Relaxed structures from a DFT study of interstitial As in Al7BN8 (Cm)

They can include metastable forms and reference structures, such as a clean host or a free molecule. Learned potentials proposed many of the starting structures, and made any amorphous part.

A periodic cell (Al105AsB15N120, charge +1), relaxed in r2SCAN:
241
Lattice="9.7746 -9.1373 5.2844 -9.7746 -9.1373 -5.2844 4.8652 -9.1373 -10.5552" pbc="T T T"
N -1.725 -20.268 -13.402
N -1.723 -16.28 -13.402
Al -4.961 -16.66 -13.19
As -2.639 -18.276 -13.063
Al 0.01 -13.665 -13.13
N 0.826 -21.362 -12.261
N -4.273 -15.221 -12.28
N 0.826 -15.187 -12.261
Al -2.436 -15.057 -12.271
N 0.167 -18.275 -12.146
B -1.322 -18.274 -11.645
N 2.976 -21.347 -10.673
N 2.976 -15.203 -10.673
N -1.94 -12.173 -10.671
Al -4.924 -15.234 -10.559
Al -0.048 -12.17 -10.557
N 3.09 -24.366 -10.542
Al 0.111 -21.347 -10.517
N 3.016 -18.275 -10.512
N -1.772 -15.235 -10.543
Al 0.11 -15.202 -10.517
N 3.091 -12.183 -10.542
N -1.622 -18.274 -10.256
Al 0.272 -18.275 -10.216
N 5.439 -25.894 -9.662
Al 2.433 -10.693 -9.669
N 5.439 -10.656 -9.662
Al 2.457 -22.892 -9.638
N 5.474 -22.827 -9.633
Al 2.546 -19.831 -9.594
N 5.432 -19.818 -9.631
N -4.27 -16.741 -9.642
Al 2.546 -16.718 -9.594
N 5.433 -16.733 -9.631
N -4.291 -13.743 -9.646
Al -2.412 -13.723 -9.636
N 0.578 -13.659 -9.626
Al 2.458 -13.658 -9.637
N 5.474 -13.724 -9.633
N 0.566 -10.679 -9.641
N 0.686 -19.878 -9.545
Al -2.4 -16.661 -9.546
N 0.686 -16.672 -9.545
Al 4.917 -22.836 -7.859
Al 9.799 -19.799 -7.855
Al 9.799 -16.752 -7.855
Al -4.84 -13.699 -7.869
Al 4.917 -13.715 -7.859
Al 4.813 -10.753 -7.905
Al -4.841 -10.673 -7.875
Al 0.041 -10.645 -7.862
N 3.003 -22.97 -7.802
N 7.875 -22.581 -7.78
N 7.883 -19.891 -7.803
Al 0.059 -19.844 -7.79
Al 4.935 -19.782 -7.833
N 3.029 -19.677 -7.766
N 3.03 -16.873 -7.766
Al 4.936 -16.768 -7.832
Al 0.059 -16.706 -7.79
N 7.883 -16.659 -7.802
N 7.875 -13.968 -7.779
N -1.871 -13.831 -7.793
Al 0.042 -13.707 -7.846
Al 9.784 -13.747 -7.846
N 3.003 -13.58 -7.802
N -6.756 -10.794 -7.839
N 2.948 -10.811 -7.815
N -1.871 -10.533 -7.804
N 2.948 -7.465 -7.815
N -1.86 -16.597 -7.739
N 0.639 -21.351 -6.958
Al 2.478 -21.333 -6.966
N 5.669 -21.311 -7.012
B 7.315 -21.286 -7.018
N 10.395 -21.305 -6.987
N 0.792 -18.275 -7.008
B 2.441 -18.275 -6.976
N 5.517 -18.275 -6.981
Al 7.351 -18.275 -6.97
N 10.558 -18.275 -7.011
B 7.315 -15.264 -7.018
N -4.092 -15.229 -7.012
B -2.455 -15.222 -6.967
N 0.639 -15.198 -6.957
Al 2.478 -15.217 -6.965
N 5.669 -15.239 -7.012
N 10.395 -15.244 -6.987
Al 7.339 -12.355 -6.986
B -7.331 -12.219 -7.037
N -4.249 -12.186 -7.012
Al -2.411 -12.178 -6.987
N 0.781 -12.178 -7.008
B 2.398 -12.177 -7.003
N 5.502 -12.192 -6.995
N -4.075 -9.137 -7.044
B -2.451 -9.137 -7.023
N 0.633 -9.138 -6.996
Al 2.47 -9.138 -6.985
N 5.376 -9.138 -7.034
N -6.815 -12.225 -5.52
N 2.949 -18.274 -5.402
N 12.709 -18.275 -5.397
N -1.941 -15.215 -5.376
N 7.834 -15.239 -5.386
N 2.948 -12.165 -5.402
N -1.908 -9.137 -5.421
N 2.948 -6.109 -5.402
N 3.117 -21.334 -5.251
Al 4.992 -21.323 -5.254
Al 4.852 -18.274 -5.27
Al 9.855 -18.275 -5.258
Al 14.607 -18.275 -5.286
Al -0.039 -15.214 -5.254
N 3.117 -15.215 -5.251
Al 4.992 -15.226 -5.254
Al 9.727 -15.242 -5.273
Al -4.92 -12.179 -5.303
N -1.777 -12.187 -5.257
Al 0.093 -12.186 -5.257
Al 4.851 -12.177 -5.275
N 8.003 -12.177 -5.258
N -6.624 -9.138 -5.332
Al -4.756 -9.138 -5.296
Al -0.025 -9.138 -5.287
Al 0.093 -6.089 -5.257
Al 0.1 -18.275 -5.242
N 7.987 -18.275 -5.249
N 3.07 -9.137 -5.237
Al 4.925 -9.137 -5.215
Al -7.305 -10.695 -4.52
Al -7.305 -7.58 -4.519
N 0.587 -19.828 -4.363
Al 2.47 -19.839 -4.379
N 5.473 -19.774 -4.362
Al 7.351 -19.763 -4.361
Al -2.42 -16.781 -4.358
N 5.473 -16.775 -4.362
Al 7.352 -16.787 -4.36
N 0.587 -16.722 -4.363
Al 2.47 -16.711 -4.379
N 10.341 -16.733 -4.357
Al 12.207 -16.72 -4.385
N -4.321 -13.671 -4.353
Al -2.433 -13.661 -4.359
N 0.589 -13.719 -4.354
Al 2.468 -13.724 -4.377
N 5.483 -13.669 -4.361
Al 7.362 -13.688 -4.352
N -4.239 -10.672 -4.398
Al -2.383 -10.677 -4.4
N 5.504 -10.671 -4.357
Al 2.44 -10.632 -4.356
N -4.239 -7.603 -4.398
Al -2.383 -7.597 -4.4
Al 2.44 -7.643 -4.356
N 0.589 -4.556 -4.354
Al 2.468 -4.55 -4.377
N 10.352 -13.753 -4.342
Al 7.375 -10.751 -4.262
N 0.561 -10.636 -4.348
N 0.561 -7.639 -4.348
Al -4.795 -10.817 -2.661
Al -4.794 -7.458 -2.661
Al 0.053 -16.76 -2.585
Al 9.816 -16.767 -2.576
Al 4.934 -16.738 -2.59
N 3.019 -16.618 -2.555
N 3.018 -13.802 -2.553
Al 0.05 -13.687 -2.586
Al 4.934 -13.712 -2.585
Al 9.816 -13.705 -2.562
Al 0.032 -10.663 -2.573
Al 4.932 -10.649 -2.569
Al 0.032 -7.612 -2.573
Al 4.932 -7.625 -2.569
Al 0.05 -4.588 -2.586
N 3.018 -4.473 -2.553
N -1.865 -16.877 -2.522
N 7.904 -16.879 -2.519
N -1.867 -13.572 -2.518
N 7.903 -13.581 -2.509
N -1.924 -10.754 -2.509
N 7.914 -10.814 -2.455
N 3.013 -10.528 -2.523
N 3.014 -7.747 -2.523
N -1.923 -7.521 -2.51
N -1.867 -4.703 -2.517
Al 2.49 -18.275 -1.759
N 0.793 -15.216 -1.759
B 2.444 -15.194 -1.752
N 0.793 -3.059 -1.759
N 0.645 -18.275 -1.725
Al -2.407 -15.234 -1.711
N 5.526 -15.226 -1.727
Al 7.363 -15.233 -1.703
N 10.556 -15.234 -1.723
B 12.173 -15.235 -1.718
B -2.446 -12.237 -1.691
N 0.63 -12.171 -1.722
Al 2.476 -12.177 -1.711
N 5.682 -12.183 -1.728
B 7.32 -12.19 -1.683
Al -2.401 -9.137 -1.691
N 0.777 -9.138 -1.729
B 2.436 -9.137 -1.715
N 5.526 -9.137 -1.711
Al 7.367 -9.137 -1.672
N 0.63 -6.104 -1.722
Al 2.476 -6.098 -1.711
B -2.446 -6.037 -1.691
Al -2.407 -3.041 -1.711
N 2.959 -15.188 -0.236
N 7.834 -12.197 -0.091
N 2.949 -9.138 -0.129
Al 0.098 -15.212 -0.007
Al 4.855 -15.234 -0.018
N 7.998 -15.225 0.027
Al 0.002 -12.198 0.001
N 3.102 -12.173 0.018
Al 4.98 -12.184 0.026
Al 9.736 -12.198 0.031
Al 0.092 -9.138 0.023
Al 4.854 -9.138 0.006
N 7.998 -9.137 0.046
Al 0.002 -6.078 0.001
N 3.102 -6.102 0.019
Al 4.98 -6.092 0.026
Al 0.098 -3.064 -0.007
Al 7.342 -13.75 0.925
Al 2.491 -13.679 0.908
N 5.453 -13.742 0.931
Al 2.465 -10.685 0.914
N 5.473 -10.636 0.922
Al 7.354 -10.632 0.927
Al 2.465 -7.59 0.914
N 5.473 -7.639 0.922
Al 2.491 -4.597 0.908
Al 9.828 -10.652 2.7
N 7.909 -10.535 2.763
B 7.32 -9.138 3.56

A periodic cell (Al105AsB15N120, charge +3), relaxed in r2SCAN:
241
Lattice="9.7746 -9.1373 5.2844 -9.7746 -9.1373 -5.2844 4.8652 -9.1373 -10.5552" pbc="T T T"
Al -4.905 -18.266 -15.812
N -1.352 -16.21 -13.411
Al -4.877 -16.707 -13.155
N -1.847 -20.022 -13.122
B -1.065 -17.396 -12.786
N 0.238 -18.074 -12.38
N 0.782 -21.344 -12.27
N -4.197 -15.258 -12.277
Al -2.366 -15.054 -12.285
N 0.932 -15 -12.173
As -2.479 -18.571 -12.137
N 2.947 -21.345 -10.666
N -1.943 -12.193 -10.683
N 3.033 -18.266 -10.559
Al -4.921 -15.245 -10.561
N 2.966 -15.116 -10.633
N 3.127 -24.384 -10.515
Al 0.09 -21.357 -10.513
Al 4.846 -21.34 -10.543
N -1.783 -15.268 -10.549
Al 0.084 -15.195 -10.486
Al 4.869 -15.21 -10.547
Al -0.05 -12.161 -10.549
N 3.101 -12.146 -10.502
N -1.925 -18.404 -10.372
Al -0.008 -18.273 -10.442
N 5.557 -25.914 -9.591
Al 2.471 -22.9 -9.627
N 5.485 -22.829 -9.624
N 0.594 -19.792 -9.641
Al 2.478 -19.795 -9.627
N 5.435 -19.824 -9.637
N -4.321 -16.753 -9.631
N 0.588 -16.755 -9.631
Al -2.462 -16.689 -9.553
Al 2.468 -16.748 -9.638
N 5.422 -16.729 -9.638
N -4.303 -13.755 -9.645
Al -2.426 -13.738 -9.64
N 0.567 -13.654 -9.601
N 5.473 -13.723 -9.62
Al 2.444 -13.588 -9.555
N 0.579 -10.677 -9.637
Al 2.442 -10.656 -9.635
N 5.478 -10.639 -9.601
Al 4.941 -22.858 -7.851
Al 9.785 -22.747 -7.856
Al -4.85 -13.716 -7.862
Al 4.826 -10.792 -7.876
Al -4.838 -10.691 -7.873
Al 0.036 -10.665 -7.867
N 3.03 -22.989 -7.783
N 7.89 -22.586 -7.795
N 7.878 -19.892 -7.8
Al 0.055 -19.832 -7.829
Al 4.917 -19.791 -7.849
Al 9.795 -19.771 -7.848
N 3 -19.681 -7.798
N 2.996 -16.877 -7.809
Al 4.909 -16.779 -7.847
Al 0.043 -16.747 -7.827
N 7.879 -16.651 -7.796
Al 9.802 -16.748 -7.844
N -1.875 -16.642 -7.771
N -1.885 -13.862 -7.801
N 7.897 -13.938 -7.798
Al 9.812 -13.763 -7.846
Al 0.022 -13.725 -7.828
Al 4.911 -13.742 -7.845
N 3.002 -13.583 -7.759
N -6.754 -10.794 -7.789
N 2.971 -10.807 -7.787
N -1.877 -10.575 -7.838
N 3.023 -7.508 -7.792
N 0.642 -21.341 -6.98
Al 2.482 -21.336 -6.97
N 5.669 -21.319 -7.013
B 7.31 -21.28 -7.015
N 10.402 -21.265 -6.975
N 0.787 -18.287 -7.013
B 2.417 -18.29 -6.99
N 5.5 -18.283 -6.992
Al 7.337 -18.276 -6.972
N 10.574 -18.261 -6.998
N 5.672 -15.258 -7.008
B 7.313 -15.294 -7.005
N -4.101 -15.247 -7.012
B -2.468 -15.24 -6.973
N 0.623 -15.236 -6.98
Al 2.462 -15.244 -6.962
N 10.406 -15.248 -6.97
B -7.332 -12.195 -7.007
N -4.255 -12.204 -7.007
Al -2.418 -12.209 -6.999
N 0.779 -12.194 -7
B 2.394 -12.2 -6.964
N 5.499 -12.227 -6.968
N -4.08 -9.168 -7.043
B -2.436 -9.203 -7.049
N 0.642 -9.154 -7.018
N 5.5 -9.218 -6.958
Al 2.465 -9.15 -6.979
Al 7.319 -12.424 -6.921
N -1.876 -9.249 -5.519
N 2.946 -18.285 -5.406
N 12.747 -18.26 -5.372
N 7.839 -15.261 -5.392
N -1.942 -15.246 -5.393
N -6.797 -12.209 -5.415
N 2.928 -12.195 -5.387
N 2.954 -6.11 -5.394
Al 4.985 -21.332 -5.256
Al 4.845 -18.289 -5.276
N 7.989 -18.289 -5.256
Al 9.86 -18.272 -5.25
Al -0.04 -15.25 -5.261
Al 9.736 -15.249 -5.26
Al -4.899 -12.207 -5.297
N -1.787 -12.229 -5.268
Al 0.084 -12.219 -5.252
Al 4.818 -12.224 -5.252
Al 0.005 -9.186 -5.31
Al -4.725 -9.136 -5.282
Al 0.135 -6.084 -5.268
N 3.111 -21.332 -5.245
Al 0.104 -18.285 -5.243
Al 4.983 -15.255 -5.248
N 3.107 -15.243 -5.248
N 7.979 -12.227 -5.22
N 3.044 -9.159 -5.23
N -6.617 -9.13 -5.198
Al 4.872 -9.176 -5.133
Al -2.263 -7.687 -4.615
N -4.112 -7.581 -4.513
Al -7.213 -7.53 -4.479
Al 2.475 -19.837 -4.36
N 5.464 -19.788 -4.364
Al 7.342 -19.78 -4.378
Al -2.421 -16.795 -4.353
N 5.473 -16.798 -4.359
Al 7.35 -16.809 -4.359
Al 2.474 -16.735 -4.358
Al 12.229 -16.726 -4.353
Al 2.451 -13.759 -4.364
N -4.309 -13.694 -4.352
Al -2.423 -13.703 -4.359
N 5.476 -13.703 -4.353
Al -7.301 -10.684 -4.444
N -4.271 -10.691 -4.372
Al -2.385 -10.728 -4.407
N 0.55 -7.66 -4.379
Al 2.428 -7.652 -4.354
Al 2.474 -4.543 -4.36
N 0.595 -19.83 -4.345
N 0.593 -16.741 -4.346
N 10.361 -16.735 -4.344
N 0.574 -13.754 -4.347
N 10.364 -13.752 -4.339
Al 7.353 -13.739 -4.33
N 0.555 -10.669 -4.346
Al 2.429 -10.661 -4.342
N 5.439 -10.729 -4.317
N 0.59 -4.55 -4.338
Al 7.302 -10.852 -4.187
N -1.967 -7.819 -2.759
Al -3.917 -7.329 -2.721
Al 0.067 -16.772 -2.567
Al 4.954 -16.752 -2.582
Al 9.818 -16.775 -2.574
Al 0.046 -13.72 -2.57
Al 4.931 -13.726 -2.579
Al 9.827 -13.711 -2.561
Al -4.78 -10.754 -2.629
Al 0.051 -10.709 -2.572
Al -0.03 -7.647 -2.616
Al 4.904 -7.637 -2.552
Al 0.09 -4.567 -2.558
N -1.853 -16.881 -2.511
N 7.907 -16.894 -2.521
N 3.035 -16.635 -2.515
N 3.015 -13.824 -2.541
N -1.876 -13.61 -2.507
N 7.914 -13.59 -2.504
N -1.919 -10.886 -2.515
Al 4.897 -10.674 -2.529
N 2.986 -10.541 -2.509
N 2.991 -7.76 -2.522
N 3.001 -4.465 -2.515
N 7.91 -10.833 -2.431
N -1.836 -4.608 -2.431
N 0.67 -18.274 -1.681
Al 2.511 -18.273 -1.689
Al -2.395 -15.254 -1.684
N 0.815 -15.238 -1.728
B 2.455 -15.205 -1.739
N 5.54 -15.228 -1.737
Al 7.374 -15.231 -1.713
N 10.59 -15.243 -1.733
B 12.204 -15.231 -1.704
B -2.439 -12.255 -1.711
N 0.629 -12.207 -1.705
Al 2.471 -12.197 -1.699
N 5.688 -12.201 -1.712
B 7.326 -12.204 -1.663
Al -2.302 -9.269 -1.74
N 0.752 -9.151 -1.744
N 5.507 -9.152 -1.706
Al 7.351 -9.155 -1.667
B 2.412 -9.149 -1.716
N 0.582 -6.135 -1.735
Al 2.444 -6.121 -1.71
N 0.815 -3.042 -1.716
Al -2.404 -2.92 -1.67
B -2.483 -5.555 -1.422
N 3 -15.169 -0.2
N 7.849 -12.2 -0.075
N 2.936 -9.14 -0.127
Al 0.135 -15.234 0.029
Al 4.902 -15.22 -0.02
N 8.048 -15.206 0.008
N 3.126 -12.165 0.02
Al 5.004 -12.185 0.041
Al 9.751 -12.189 0.023
Al 0.099 -9.141 0.018
Al 4.846 -9.143 0.016
N 8.001 -9.143 0.043
N 3.091 -6.113 0.013
Al 4.975 -6.108 0.027
Al 0.111 -3.045 0.03
Al 7.381 -13.747 0.941
Al 2.496 -13.648 0.897
Al 2.462 -10.686 0.914
N 5.482 -10.634 0.934
Al 7.365 -10.627 0.933
Al 2.457 -7.598 0.917
N 5.468 -7.647 0.933
Al 2.487 -4.625 0.913
N 5.5 -13.743 0.951
Al 9.851 -10.637 2.718
N 7.934 -10.49 2.77
B 7.342 -9.109 3.56

A periodic cell (Al105AsB15N120, charge -2, atomic moments summing to 0.5 μB), relaxed in r2SCAN:
241
Lattice="9.7746 -9.1373 5.2844 -9.7746 -9.1373 -5.2844 4.8652 -9.1373 -10.5552" pbc="T T T"
Al 0.056 -13.694 -13.153
Al 0.067 -22.86 -13.118
Al 0.067 -19.776 -13.12
N -1.826 -19.671 -13.077
N -1.839 -16.875 -13.082
Al -4.908 -16.809 -13.143
Al 0.061 -16.758 -13.144
N 0.814 -21.318 -12.283
B -2.429 -18.265 -12.263
N 0.657 -18.259 -12.264
N -4.243 -15.253 -12.291
Al -2.407 -15.24 -12.274
N 0.808 -15.224 -12.316
N 2.976 -15.25 -10.809
N 2.971 -21.327 -10.662
N -1.884 -18.268 -10.657
N -1.898 -12.176 -10.69
N 3.193 -12.184 -10.743
Al -4.896 -15.218 -10.572
Al 0.005 -12.167 -10.571
N 3.12 -24.418 -10.496
Al 0.147 -21.319 -10.517
Al 4.866 -21.322 -10.532
Al 0.006 -18.259 -10.544
N 3.131 -18.264 -10.528
N -1.752 -15.223 -10.549
Al 0.124 -15.217 -10.547
Al 4.817 -9.176 -10.513
Al 2.505 -13.689 -9.816
Al 2.509 -10.626 -9.821
Al -2.391 -16.709 -9.656
N -4.257 -13.721 -9.651
Al -2.379 -13.728 -9.657
N 5.604 -13.711 -9.706
N 0.597 -10.668 -9.654
N 5.615 -10.663 -9.712
N 5.476 -25.927 -9.627
Al 2.499 -22.905 -9.62
N 5.482 -22.823 -9.629
N 0.625 -19.759 -9.633
Al 2.499 -19.76 -9.635
N 5.483 -19.811 -9.632
N 0.63 -16.752 -9.636
N -4.273 -16.719 -9.646
Al 2.513 -16.749 -9.65
N 5.478 -16.698 -9.631
N 0.614 -13.668 -9.639
N 3.403 -9.591 -8.483
N 3.298 -14.154 -8.175
As 3.022 -12.063 -7.986
Al 4.983 -10.621 -7.96
Al 0.064 -19.79 -7.864
Al 0.081 -16.72 -7.863
Al -4.794 -13.679 -7.875
Al 5.104 -13.73 -7.919
Al -4.794 -10.662 -7.869
N 3.04 -22.884 -7.786
Al 4.948 -22.861 -7.845
N 7.915 -22.719 -7.8
N 7.915 -19.92 -7.805
Al 4.957 -19.785 -7.848
N 3.044 -19.67 -7.796
N 3.035 -16.968 -7.784
Al 4.951 -16.744 -7.849
N -1.839 -16.608 -7.814
N 7.933 -16.621 -7.805
N -1.841 -13.823 -7.809
N 7.94 -13.828 -7.798
Al 0.077 -13.699 -7.835
N -6.706 -10.764 -7.814
Al 0.087 -10.631 -7.842
N -1.84 -10.517 -7.804
N 2.984 -7.239 -7.69
N 10.557 -18.27 -7.07
N 0.653 -21.292 -6.997
Al 2.497 -21.285 -6.974
N 5.713 -21.319 -7.011
B 7.338 -21.318 -6.997
N 10.422 -21.314 -7.021
N 0.819 -18.264 -7.025
B 2.472 -18.279 -7.024
N 5.552 -18.268 -6.998
Al 7.393 -18.266 -6.986
Al 2.523 -15.319 -7.007
N -4.054 -15.215 -7.03
B -2.426 -15.209 -7.011
N 0.68 -15.213 -6.986
N 5.772 -15.249 -6.993
B 7.365 -15.242 -6.977
N 10.428 -15.238 -6.981
B -7.279 -12.171 -7.024
N -4.196 -12.172 -7.01
Al -2.354 -12.17 -6.971
Al 7.423 -12.173 -6.958
N -4.052 -9.128 -7.023
B -2.423 -9.133 -7.009
N 0.67 -9.113 -6.987
N 5.772 -9.139 -6.993
Al 2.514 -8.964 -7.019
N 5.612 -12.191 -6.939
N 0.555 -12.171 -6.787
B 2.066 -11.975 -6.383
N 12.713 -18.261 -5.651
N 2.994 -18.267 -5.396
N -1.905 -15.21 -5.419
N 7.9 -15.226 -5.381
N -6.709 -12.175 -5.439
N -1.904 -9.135 -5.407
Al 5.02 -21.31 -5.255
Al 0.137 -18.261 -5.27
Al 4.893 -18.268 -5.28
N 8.025 -18.26 -5.264
Al 9.913 -18.259 -5.279
Al -0.006 -15.22 -5.274
N 3.129 -15.207 -5.257
Al 5.018 -15.213 -5.261
Al -4.836 -12.173 -5.288
Al 4.849 -12.178 -5.266
N -6.606 -9.117 -5.269
Al -4.746 -9.12 -5.266
Al -0.006 -9.122 -5.28
N 3.137 -9.118 -5.261
Al 5.023 -9.139 -5.27
Al 0.13 -6.069 -5.259
N 2.981 -6.032 -5.349
N 3.143 -21.293 -5.25
Al 9.806 -15.249 -5.248
N -1.867 -12.18 -5.186
N 8.056 -12.175 -5.23
Al -0.039 -12.175 -5.074
N 2.898 -12.178 -5.073
N 0.627 -19.804 -4.375
Al 2.505 -19.807 -4.363
N 5.522 -19.762 -4.362
Al 7.405 -19.754 -4.369
Al -2.385 -16.768 -4.407
N 5.503 -16.766 -4.358
Al 7.391 -16.776 -4.367
N 0.625 -16.717 -4.363
Al 2.505 -16.72 -4.367
Al 7.382 -13.666 -4.373
Al 7.378 -10.689 -4.369
Al -7.199 -10.636 -4.394
Al -7.292 -7.662 -4.356
N -4.255 -7.579 -4.364
Al -2.381 -7.577 -4.39
N 0.623 -7.623 -4.364
Al 2.507 -7.606 -4.372
N 0.617 -4.518 -4.368
Al 2.499 -4.502 -4.353
Al 12.344 -16.87 -4.278
N 10.426 -16.751 -4.341
Al 2.444 -13.787 -4.263
N -4.286 -13.691 -4.348
Al -2.42 -13.696 -4.326
N 0.56 -13.747 -4.291
N 5.494 -13.675 -4.347
N 10.396 -13.733 -4.342
N -4.28 -10.661 -4.347
Al -2.417 -10.659 -4.333
N 5.492 -10.68 -4.349
N 0.559 -10.598 -4.294
Al 2.447 -10.549 -4.283
N -1.84 -16.834 -2.603
Al 0.074 -16.768 -2.578
Al 4.96 -16.737 -2.58
Al 9.867 -16.735 -2.574
Al 4.955 -13.72 -2.574
Al 9.834 -13.666 -2.573
Al 4.952 -10.632 -2.577
Al 0.082 -7.588 -2.587
Al 4.96 -7.61 -2.588
N -1.834 -7.51 -2.565
N -1.841 -4.71 -2.603
Al 0.077 -4.561 -2.595
N 7.937 -16.87 -2.526
N 3.044 -16.623 -2.519
N 3.034 -13.856 -2.462
Al 0.051 -13.712 -2.517
N -1.856 -13.588 -2.483
N 7.915 -13.568 -2.527
N -1.851 -10.781 -2.494
N 7.92 -10.773 -2.528
Al 0.056 -10.646 -2.523
N 3.032 -10.488 -2.466
N 3.045 -7.725 -2.519
N 3.07 -4.428 -2.527
B -2.41 -6.109 -1.768
Al -2.372 -3.038 -1.838
N 0.878 -3.036 -1.783
N 0.659 -18.273 -1.71
Al 2.495 -18.271 -1.695
Al -2.374 -15.261 -1.671
N 0.824 -15.24 -1.71
B 2.459 -15.232 -1.684
N 5.551 -15.229 -1.712
Al 7.394 -15.226 -1.717
N 10.563 -15.172 -1.719
B 12.229 -15.146 -1.707
B -2.43 -12.189 -1.694
N 0.655 -12.177 -1.698
Al 2.497 -12.174 -1.695
N 5.695 -12.175 -1.744
B 7.338 -12.179 -1.734
Al -2.374 -9.123 -1.697
N 0.826 -9.11 -1.714
B 2.462 -9.12 -1.692
N 5.548 -9.119 -1.721
Al 7.389 -9.119 -1.728
N 0.672 -6.075 -1.735
Al 2.511 -6.07 -1.713
N 7.866 -12.178 -0.153
N 2.983 -15.239 -0.098
N 2.979 -9.115 -0.1
Al 0.123 -15.254 0.046
Al 4.88 -15.233 0.002
N 8.028 -15.228 0.004
N 3.128 -12.18 0.032
Al 5.004 -12.181 0.011
Al 9.771 -12.163 0
Al 0.137 -9.114 0.037
Al 4.879 -9.121 -0.007
N 8.033 -9.119 -0.013
Al 0.012 -6.054 -0.008
N 3.164 -6.095 0.004
Al 5.027 -6.09 0.008
Al 0.191 -3.038 -0.025
Al 7.377 -10.616 0.85
Al 2.496 -13.68 0.918
N 5.497 -13.726 0.903
Al 7.38 -13.739 0.872
Al 2.499 -10.682 0.916
N 5.494 -10.629 0.887
Al 2.498 -7.555 0.919
N 5.513 -7.631 0.902
Al 2.583 -4.575 0.881
N 7.933 -10.533 2.64
Al 4.964 -10.665 2.672
Al 9.851 -10.638 2.69
Al 4.973 -7.595 2.681
B 7.356 -9.111 3.471
